Relaxed surfaces of CV4Mn4 (P4/mmm)

Miller indices refer to the conventional cell with roughly a = 2.9 Å, c = 12.5 Å. A slab's termination, or an adsorbate's site, needn't be the most stable one. Unless it was free, the lattice is the bulk crystal's, which may come from another functional.

A (001) slab (1 C, 4 Mn and 4 V atoms, net moment 4.1 μB), relaxed in r2SCAN with the first 3 atoms held:
9
Lattice="2.9594 0 0 0 2.9594 0 0 0 25.1409" pbc="T T F"
V 1.48 1.48 10.557
Mn 0 0 12.07
V 1.48 1.48 13.538
C 0 0 7.2
V 1.48 1.48 7.399
Mn 0 0 9.209
Mn 0 0 15.05
V 1.48 1.48 16.576
Mn 0 0 18.105
